Relaxed structures from a DFT study of the gas-phase protolysis TiI4 + HN(CH3)2 → Ti(N(CH3)2)I3 + HI

They can include metastable forms and fragments. Learned potentials proposed many of the starting structures.

The reactants' complex (2 C, 7 H, 4 I, 1 N and 1 Ti atoms, singlet), relaxed in ωB97X-D3(BJ):
15
pbc="F F F"
Ti 1.081 -1.427 0.534
I 0.911 -0.706 2.968
I -0.783 -3.076 -0.025
I 2.849 -3.207 0.925
I 2.5 -0.188 -1.203
C -1.06 0.242 -1.278
H -0.285 0.567 -1.985
H -1.398 -0.762 -1.557
H -1.91 0.943 -1.329
N -0.483 0.227 0.084
H -1.208 -0.095 0.723
C -0.125 1.61 0.468
H -0.996 2.277 0.361
H 0.68 1.961 -0.191
H 0.229 1.634 1.505
